Relaxed structures from a DFT study of Ir on Mo's site at the top of the slip by 1/2[1-11] on (110) in Mo (Im-3m)

They can include metastable forms and reference structures, such as a clean host or a free molecule. Learned potentials proposed many of the starting structures, and made any amorphous part.

A guest at one site (IrMo119), relaxed in r2SCAN with the slip held:
120
Lattice="7.2765 -5.1453 0 1.8191 10.2905 0 0.4548 -1.2863 22.4573" pbc="T T T"
Mo 5.457 -3.859 1.028
Mo 1.819 -1.287 1.028
Mo 4.549 -1.286 1.026
Mo 7.276 -1.287 1.028
Mo 0.91 1.287 1.028
Mo 3.637 1.285 1.029
Mo 6.367 1.287 1.025
Mo 2.729 3.86 1.024
Mo 5.458 3.858 1.032
Mo 8.186 3.859 1.026
Mo 1.819 6.431 1.03
Mo 4.548 6.432 1.027
Mo 7.278 -5.145 3.257
Mo 3.639 -2.573 3.258
Mo 6.364 -2.571 3.259
Mo 2.733 -0.001 3.259
Mo 5.457 -0.001 3.258
Mo 8.185 0.001 3.253
Mo 1.818 2.572 3.257
Mo 4.549 2.572 3.252
Mo 7.277 2.573 3.26
Mo 3.636 5.144 3.26
Mo 6.366 5.146 3.252
Mo 2.73 7.718 3.253
Mo 5.457 -3.856 5.492
Mo 1.82 -1.291 5.491
Mo 4.549 -1.286 5.509
Mo 7.275 -1.283 5.491
Mo 0.911 1.287 5.486
Mo 3.638 1.281 5.492
Mo 6.366 1.286 5.486
Mo 2.734 3.866 5.472
Mo 5.457 3.858 5.489
Mo 8.182 3.853 5.471
Mo 1.818 6.432 5.491
Mo 4.55 6.433 5.486
Mo 7.256 -5.166 7.691
Mo 3.637 -2.574 7.723
Mo 6.391 -2.589 7.728
Mo 2.705 0.015 7.729
Mo 5.461 0.002 7.724
Mo 8.185 -0.005 7.714
Mo 1.839 2.593 7.691
Mo 4.545 2.57 7.709
Mo 7.277 2.575 7.714
Mo 3.638 5.144 7.712
Mo 6.368 5.149 7.708
Mo 2.728 7.723 7.714
Ir 0.908 1.287 9.804
Mo 4.552 -1.282 9.905
Mo 6.412 1.322 9.935
Mo 2.678 3.776 9.929
Mo 5.455 3.859 9.917
Mo 8.237 3.947 9.93
Mo 1.819 6.432 9.933
Mo 4.506 6.4 9.935
Mo 5.417 -3.845 9.954
Mo 1.834 -1.316 9.966
Mo 7.262 -1.264 9.968
Mo 3.676 1.265 9.957
Mo 6.832 -3.828 12.263
Mo 3.178 -1.254 12.345
Mo 2.258 1.259 12.26
Mo 4.089 3.856 12.341
Mo 6.828 3.855 12.342
Mo 5.92 -1.316 12.353
Mo 5.003 1.301 12.363
Mo 7.722 1.267 12.367
Mo 1.385 3.899 12.394
Mo 5.913 6.415 12.365
Mo 3.193 6.452 12.364
Mo 2.253 8.965 12.396
Mo 7.737 -2.586 14.544
Mo 1.358 0.012 14.542
Mo 5.01 -2.579 14.56
Mo 4.084 0.007 14.559
Mo 6.816 0.003 14.586
Mo 3.185 2.573 14.568
Mo 5.909 2.576 14.575
Mo 8.639 2.573 14.58
Mo 2.278 5.144 14.582
Mo 5.006 5.142 14.571
Mo 7.73 5.146 14.57
Mo 4.099 7.716 14.585
Mo 6.825 -3.858 16.786
Mo 3.184 -1.281 16.786
Mo 5.91 -1.29 16.787
Mo 2.271 1.285 16.787
Mo 5.001 1.288 16.796
Mo 7.73 1.284 16.798
Mo 1.364 3.858 16.794
Mo 4.092 3.858 16.795
Mo 6.823 3.86 16.795
Mo 3.186 6.434 16.796
Mo 5.913 6.43 16.797
Mo 2.275 9.004 16.796
Mo 5.004 -2.571 19.023
Mo 7.73 -2.574 19.024
Mo 1.365 0.002 19.023
Mo 4.092 -0.001 19.025
Mo 6.823 0 19.023
Mo 3.183 2.573 19.023
Mo 5.911 2.571 19.026
Mo 8.642 2.574 19.026
Mo 2.273 5.143 19.027
Mo 5.004 5.147 19.025
Mo 7.732 5.145 19.025
Mo 4.092 7.717 19.025
Mo 6.823 -3.858 21.253
Mo 3.183 -1.285 21.253
Mo 5.911 -1.287 21.255
Mo 2.273 1.286 21.254
Mo 5.003 1.286 21.25
Mo 7.73 1.285 21.256
Mo 1.365 3.86 21.252
Mo 4.093 3.858 21.256
Mo 6.822 3.86 21.254
Mo 3.185 6.433 21.254
Mo 5.912 6.431 21.253
Mo 2.274 9.004 21.253

A guest at one site (IrMo119), relaxed in r2SCAN with the slip held:
120
Lattice="7.2765 -5.1453 0 1.8191 10.2905 0 0.4548 -1.2863 22.4573" pbc="T T T"
Mo 5.455 -3.858 1.031
Mo 1.821 -1.288 1.03
Mo 4.548 -1.287 1.028
Mo 7.275 -1.287 1.024
Mo 0.907 1.285 1.029
Mo 3.638 1.285 1.024
Mo 6.367 1.288 1.03
Mo 2.728 3.858 1.029
Mo 5.457 3.86 1.024
Mo 8.188 3.861 1.029
Mo 1.82 6.431 1.025
Mo 4.548 6.433 1.028
Mo 1.821 2.575 3.242
Mo 7.273 2.57 3.242
Mo 7.277 -5.146 3.258
Mo 3.639 -2.573 3.281
Mo 6.364 -2.571 3.256
Mo 2.729 -0.001 3.255
Mo 5.457 0 3.253
Mo 8.185 0 3.258
Mo 4.548 2.573 3.259
Mo 3.639 5.146 3.253
Mo 6.367 5.147 3.255
Mo 2.732 7.716 3.255
Mo 5.483 -3.881 5.518
Mo 1.794 -1.265 5.517
Mo 4.545 -1.285 5.489
Mo 7.274 -1.289 5.482
Mo 0.919 1.305 5.461
Mo 3.635 1.286 5.483
Mo 6.366 1.285 5.484
Mo 8.178 3.841 5.459
Mo 2.729 3.86 5.484
Mo 5.461 3.859 5.484
Mo 1.821 6.434 5.481
Mo 4.551 6.43 5.489
Ir 7.277 -5.146 7.731
Mo 3.638 -2.574 7.699
Mo 6.349 -2.538 7.706
Mo 2.759 0.003 7.716
Mo 5.475 0.02 7.705
Mo 8.186 0 7.703
Mo 1.787 2.535 7.701
Mo 4.548 2.573 7.703
Mo 7.308 2.61 7.701
Mo 3.62 5.125 7.704
Mo 6.338 5.143 7.717
Mo 2.747 7.685 7.705
Mo 5.492 -3.894 9.86
Mo 1.785 -1.253 9.86
Mo 4.528 -1.292 9.939
Mo 7.278 -1.28 9.931
Mo 3.633 1.284 9.926
Mo 6.355 1.282 9.92
Mo 2.741 3.865 9.922
Mo 5.462 3.86 9.928
Mo 1.82 6.426 9.929
Mo 4.568 6.435 9.939
Mo 0.913 1.361 9.962
Mo 8.182 3.785 9.963
Mo 6.825 -3.855 12.324
Mo 3.174 -1.304 12.329
Mo 7.729 1.295 12.346
Mo 1.366 3.849 12.349
Mo 5.922 6.451 12.328
Mo 2.269 9 12.326
Mo 5.918 -1.271 12.361
Mo 2.283 1.273 12.376
Mo 4.997 1.282 12.358
Mo 4.099 3.863 12.36
Mo 6.813 3.872 12.377
Mo 3.179 6.417 12.36
Mo 5.002 -2.574 14.566
Mo 7.731 -2.572 14.574
Mo 1.365 -0.001 14.568
Mo 4.096 -0.002 14.578
Mo 6.825 -0.001 14.573
Mo 3.184 2.572 14.578
Mo 5.912 2.571 14.578
Mo 8.642 2.574 14.574
Mo 2.27 5.147 14.573
Mo 4.998 5.147 14.579
Mo 7.731 5.147 14.569
Mo 4.093 7.718 14.565
Mo 6.821 -3.859 16.794
Mo 3.183 -1.287 16.792
Mo 5.913 -1.286 16.796
Mo 2.274 1.285 16.795
Mo 5.003 1.286 16.796
Mo 7.732 1.287 16.797
Mo 1.364 3.857 16.796
Mo 4.093 3.859 16.797
Mo 6.821 3.86 16.794
Mo 3.182 6.432 16.797
Mo 5.913 6.433 16.792
Mo 2.274 9.004 16.793
Mo 5.001 -2.572 19.027
Mo 7.731 -2.573 19.025
Mo 1.364 -0.001 19.026
Mo 4.093 -0.001 19.025
Mo 6.823 0 19.026
Mo 3.183 2.573 19.027
Mo 5.912 2.573 19.028
Mo 8.64 2.573 19.026
Mo 2.275 5.146 19.027
Mo 5.003 5.145 19.026
Mo 7.731 5.146 19.025
Mo 4.094 7.718 19.026
Mo 6.821 -3.86 21.255
Mo 3.183 -1.286 21.257
Mo 5.911 -1.287 21.253
Mo 2.274 1.288 21.252
Mo 5.003 1.286 21.255
Mo 7.731 1.285 21.254
Mo 1.364 3.859 21.255
Mo 4.093 3.86 21.255
Mo 6.822 3.859 21.255
Mo 3.183 6.432 21.254
Mo 5.912 6.431 21.255
Mo 2.274 9.005 21.255

A guest at one site (IrMo119), relaxed in r2SCAN with the slip held:
120
Lattice="7.2765 -5.1453 0 1.8191 10.2905 0 0.4548 -1.2863 22.4573" pbc="T T T"
Mo 5.458 -3.859 1.028
Mo 1.82 -1.286 1.029
Mo 7.275 -1.287 1.029
Mo 0.91 1.287 1.029
Mo 3.638 1.285 1.028
Mo 6.367 1.285 1.025
Mo 2.732 3.862 1.015
Mo 5.457 3.859 1.03
Mo 8.184 3.856 1.015
Mo 1.819 6.431 1.03
Mo 4.548 6.433 1.026
Mo 4.548 -1.286 1.055
Mo 7.264 -5.165 3.229
Mo 1.83 2.59 3.228
Mo 3.64 -2.572 3.256
Mo 6.395 -2.592 3.285
Mo 2.701 0.02 3.285
Mo 5.456 0 3.256
Mo 8.186 -0.003 3.253
Mo 4.546 2.571 3.253
Mo 7.275 2.572 3.255
Mo 3.639 5.146 3.255
Mo 6.369 5.148 3.253
Mo 2.73 7.721 3.253
Mo 5.423 -3.858 5.489
Mo 1.832 -1.32 5.482
Mo 4.548 -1.286 5.481
Mo 7.262 -1.254 5.483
Ir 0.911 1.286 5.485
Mo 3.671 1.285 5.488
Mo 6.385 1.31 5.482
Mo 2.701 3.822 5.48
Mo 5.457 3.858 5.485
Mo 8.214 3.897 5.481
Mo 1.819 6.431 5.483
Mo 4.53 6.409 5.482
Mo 7.273 -5.165 7.741
Mo 3.641 -2.574 7.703
Mo 6.396 -2.594 7.667
Mo 2.699 0.021 7.666
Mo 5.454 0.001 7.703
Mo 8.189 -0.005 7.706
Mo 1.824 2.593 7.741
Mo 4.546 2.572 7.701
Mo 7.277 2.573 7.704
Mo 3.638 5.144 7.704
Mo 6.368 5.146 7.702
Mo 2.726 7.723 7.706
Mo 5.463 -3.861 9.923
Mo 1.832 -1.294 9.928
Mo 4.548 -1.286 9.879
Mo 7.262 -1.281 9.928
Mo 0.911 1.285 9.917
Mo 3.633 1.287 9.926
Mo 6.366 1.287 9.923
Mo 2.739 3.858 9.946
Mo 5.456 3.858 9.919
Mo 8.174 3.865 9.945
Mo 1.819 6.431 9.918
Mo 4.551 6.433 9.924
Mo 6.819 -3.86 12.347
Mo 3.189 -1.282 12.343
Mo 5.906 -1.29 12.344
Mo 2.276 1.289 12.349
Mo 5.006 1.287 12.352
Mo 7.732 1.282 12.351
Mo 1.359 3.853 12.363
Mo 4.091 3.864 12.354
Mo 6.825 3.853 12.353
Mo 3.182 6.436 12.351
Mo 5.909 6.432 12.354
Mo 2.28 9.008 12.364
Mo 5.003 -2.573 14.572
Mo 7.729 -2.574 14.574
Mo 1.366 0.001 14.572
Mo 4.093 0 14.572
Mo 6.82 0.001 14.575
Mo 3.185 2.572 14.576
Mo 5.913 2.573 14.573
Mo 8.641 2.573 14.576
Mo 2.274 5.145 14.574
Mo 5.003 5.146 14.573
Mo 7.73 5.146 14.574
Mo 4.094 7.717 14.576
Mo 6.822 -3.859 16.795
Mo 3.184 -1.286 16.795
Mo 5.911 -1.286 16.796
Mo 2.274 1.286 16.796
Mo 5.003 1.285 16.797
Mo 7.732 1.286 16.795
Mo 1.364 3.859 16.797
Mo 4.093 3.859 16.795
Mo 6.821 3.86 16.797
Mo 3.185 6.432 16.797
Mo 5.912 6.432 16.797
Mo 2.274 9.004 16.796
Mo 5.003 -2.572 19.027
Mo 7.731 -2.573 19.029
Mo 1.365 0 19.027
Mo 4.092 -0.001 19.029
Mo 6.821 0 19.028
Mo 3.184 2.573 19.025
Mo 5.912 2.573 19.028
Mo 8.64 2.573 19.026
Mo 2.274 5.145 19.027
Mo 5.003 5.146 19.028
Mo 7.732 5.146 19.028
Mo 4.092 7.717 19.028
Mo 6.82 -3.857 21.259
Mo 3.187 -1.288 21.259
Mo 5.912 -1.288 21.257
Mo 2.272 1.285 21.257
Mo 5.003 1.286 21.252
Mo 7.731 1.287 21.257
Mo 1.364 3.859 21.252
Mo 4.093 3.858 21.257
Mo 6.822 3.86 21.252
Mo 3.185 6.433 21.253
Mo 5.912 6.432 21.256
Mo 2.275 9.005 21.256

A guest at one site (IrMo119), relaxed in r2SCAN with the slip held:
120
Lattice="7.2765 -5.1453 0 1.8191 10.2905 0 0.4548 -1.2863 22.4573" pbc="T T T"
Mo 4.548 -1.287 1.028
Mo 7.275 -1.29 1.028
Mo 0.924 1.304 0.999
Mo 3.635 1.284 1.026
Mo 6.366 1.286 1.027
Mo 8.174 3.841 0.998
Mo 2.729 3.86 1.027
Mo 5.46 3.861 1.027
Mo 1.819 6.434 1.027
Mo 4.548 6.434 1.028
Mo 5.485 -3.88 1.061
Mo 1.791 -1.266 1.062
Ir 7.273 -5.145 3.25
Mo 3.639 -2.574 3.253
Mo 6.355 -2.54 3.253
Mo 2.767 -0.004 3.253
Mo 5.476 0.026 3.254
Mo 8.186 0.001 3.253
Mo 1.79 2.53 3.254
Mo 4.548 2.573 3.253
Mo 7.306 2.614 3.254
Mo 3.62 5.119 3.254
Mo 6.329 5.148 3.252
Mo 2.743 7.686 3.254
Mo 5.485 -3.879 5.448
Mo 1.791 -1.267 5.447
Mo 4.548 -1.288 5.479
Mo 7.276 -1.29 5.482
Mo 0.921 1.305 5.513
Mo 3.636 1.284 5.482
Mo 6.367 1.286 5.482
Mo 8.175 3.842 5.513
Mo 2.729 3.86 5.482
Mo 5.459 3.861 5.482
Mo 1.819 6.435 5.482
Mo 4.548 6.432 5.48
Mo 7.277 -5.146 7.7
Mo 3.638 -2.572 7.672
Mo 6.364 -2.572 7.704
Mo 2.731 -0.002 7.704
Mo 5.457 -0.002 7.702
Mo 8.186 0 7.702
Mo 1.824 2.576 7.715
Mo 4.548 2.573 7.701
Mo 7.271 2.569 7.716
Mo 3.639 5.148 7.702
Mo 6.365 5.148 7.703
Mo 2.732 7.717 7.704
Mo 5.454 -3.857 9.918
Mo 1.822 -1.288 9.919
Mo 4.546 -1.289 9.925
Mo 7.278 -1.288 9.927
Mo 0.906 1.283 9.922
Mo 3.64 1.281 9.927
Mo 6.369 1.288 9.921
Mo 2.726 3.858 9.921
Mo 5.455 3.864 9.928
Mo 8.19 3.861 9.921
Mo 1.819 6.435 9.928
Mo 4.55 6.432 9.923
Mo 6.822 -3.854 12.353
Mo 3.182 -1.283 12.354
Mo 5.908 -1.286 12.352
Mo 2.272 1.287 12.356
Mo 5.002 1.286 12.353
Mo 7.731 1.283 12.353
Mo 1.367 3.859 12.352
Mo 4.094 3.857 12.354
Mo 6.822 3.859 12.355
Mo 3.187 6.433 12.354
Mo 5.912 6.429 12.353
Mo 2.274 9.001 12.352
Mo 5.001 -2.573 14.576
Mo 7.729 -2.572 14.575
Mo 1.363 0 14.574
Mo 4.093 0 14.576
Mo 6.822 0 14.573
Mo 3.183 2.573 14.574
Mo 5.913 2.573 14.577
Mo 8.641 2.572 14.574
Mo 2.275 5.145 14.575
Mo 5.004 5.145 14.576
Mo 7.732 5.145 14.574
Mo 4.094 7.718 14.575
Mo 6.821 -3.859 16.799
Mo 3.182 -1.286 16.798
Mo 5.911 -1.286 16.797
Mo 2.274 1.287 16.796
Mo 5.003 1.286 16.797
Mo 7.732 1.285 16.797
Mo 1.364 3.859 16.797
Mo 4.094 3.86 16.798
Mo 6.823 3.858 16.798
Mo 3.183 6.432 16.798
Mo 5.913 6.432 16.797
Mo 2.274 9.004 16.798
Mo 5.003 -2.573 19.029
Mo 7.73 -2.573 19.025
Mo 1.363 -0.002 19.03
Mo 4.093 -0.002 19.025
Mo 6.822 0.001 19.03
Mo 3.182 2.572 19.03
Mo 5.912 2.574 19.026
Mo 8.643 2.575 19.029
Mo 2.276 5.145 19.026
Mo 5.003 5.146 19.029
Mo 7.728 5.147 19.032
Mo 4.096 7.716 19.031
Mo 2.276 1.29 21.242
Mo 7.729 1.282 21.243
Mo 6.821 -3.859 21.256
Mo 3.185 -1.288 21.256
Mo 5.911 -1.288 21.256
Mo 5.002 1.287 21.258
Mo 1.364 3.859 21.258
Mo 4.094 3.86 21.256
Mo 6.821 3.86 21.256
Mo 3.185 6.432 21.256
Mo 5.912 6.432 21.284
Mo 2.274 9.004 21.258

A guest at one site (IrMo119), relaxed in r2SCAN with the slip held:
120
Lattice="7.2765 -5.1453 0 1.8191 10.2905 0 0.4548 -1.2863 22.4573" pbc="T T T"
Mo 5.418 -3.856 1.026
Mo 1.832 -1.318 1.026
Mo 4.548 -1.285 1.026
Mo 7.262 -1.255 1.026
Ir 0.911 1.286 1.026
Mo 3.676 1.283 1.024
Mo 6.385 1.311 1.026
Mo 2.7 3.817 1.025
Mo 5.456 3.858 1.025
Mo 8.215 3.901 1.025
Mo 1.819 6.431 1.025
Mo 4.531 6.408 1.025
Mo 6.396 -2.592 3.219
Mo 2.7 0.02 3.219
Mo 7.262 -5.163 3.28
Mo 3.637 -2.571 3.25
Mo 5.458 -0.002 3.25
Mo 8.186 -0.003 3.252
Mo 1.832 2.591 3.28
Mo 4.545 2.571 3.252
Mo 7.276 2.571 3.251
Mo 3.639 5.146 3.252
Mo 6.37 5.147 3.252
Mo 2.73 7.721 3.251
Mo 5.457 -3.857 5.48
Mo 1.819 -1.286 5.481
Mo 4.548 -1.287 5.454
Mo 7.276 -1.287 5.481
Mo 0.91 1.287 5.48
Mo 3.639 1.285 5.48
Mo 6.366 1.284 5.482
Mo 2.732 3.863 5.494
Mo 5.458 3.859 5.478
Mo 8.183 3.855 5.493
Mo 1.819 6.431 5.48
Mo 4.549 6.433 5.482
Mo 7.278 -5.144 7.702
Mo 3.638 -2.571 7.703
Mo 6.364 -2.57 7.7
Mo 2.731 -0.002 7.699
Mo 5.457 -0.001 7.703
Mo 8.185 -0.001 7.705
Mo 1.818 2.571 7.702
Mo 4.547 2.571 7.705
Mo 7.277 2.573 7.702
Mo 3.639 5.145 7.702
Mo 6.367 5.147 7.706
Mo 2.729 7.718 7.705
Mo 5.458 -3.857 9.922
Mo 1.82 -1.286 9.923
Mo 4.548 -1.287 9.924
Mo 7.277 -1.286 9.924
Mo 0.909 1.285 9.925
Mo 3.638 1.285 9.923
Mo 6.366 1.287 9.923
Mo 2.73 3.858 9.927
Mo 5.458 3.86 9.924
Mo 8.185 3.859 9.928
Mo 1.819 6.432 9.923
Mo 4.547 6.432 9.924
Mo 6.821 -3.859 12.355
Mo 3.183 -1.287 12.354
Mo 5.913 -1.285 12.355
Mo 2.273 1.288 12.355
Mo 5.003 1.287 12.354
Mo 7.733 1.287 12.353
Mo 1.363 3.86 12.357
Mo 4.093 3.858 12.354
Mo 6.821 3.858 12.357
Mo 3.184 6.43 12.357
Mo 5.913 6.43 12.353
Mo 2.274 9.004 12.356
Mo 5.002 -2.572 14.577
Mo 7.731 -2.573 14.577
Mo 1.365 0 14.576
Mo 4.092 -0.001 14.577
Mo 6.82 0 14.577
Mo 3.184 2.573 14.575
Mo 5.912 2.573 14.575
Mo 8.641 2.572 14.576
Mo 2.274 5.146 14.575
Mo 5.003 5.145 14.577
Mo 7.731 5.146 14.577
Mo 4.094 7.718 14.576
Mo 6.82 -3.858 16.802
Mo 3.186 -1.288 16.802
Mo 5.912 -1.288 16.799
Mo 2.272 1.285 16.8
Mo 5.003 1.285 16.796
Mo 7.732 1.287 16.799
Mo 1.362 3.859 16.796
Mo 4.093 3.858 16.799
Mo 6.822 3.86 16.796
Mo 3.185 6.432 16.797
Mo 5.912 6.433 16.799
Mo 2.275 9.006 16.799
Mo 7.73 -2.572 19.028
Mo 1.364 0 19.031
Mo 4.094 -0.002 19.028
Mo 6.822 0 19.028
Mo 3.185 2.576 19.016
Mo 5.912 2.572 19.031
Mo 8.64 2.57 19.016
Mo 2.274 5.145 19.031
Mo 5.003 5.145 19.029
Mo 7.73 5.147 19.028
Mo 4.094 7.718 19.028
Mo 5.003 -2.573 19.056
Mo 2.288 1.304 21.225
Mo 2.26 8.985 21.225
Mo 6.851 -3.879 21.289
Mo 3.155 -1.266 21.289
Mo 5.912 -1.288 21.256
Mo 4.999 1.285 21.254
Mo 7.729 1.284 21.255
Mo 1.364 3.856 21.255
Mo 4.094 3.861 21.255
Mo 6.825 3.861 21.255
Mo 3.184 6.435 21.255
Mo 5.912 6.433 21.257
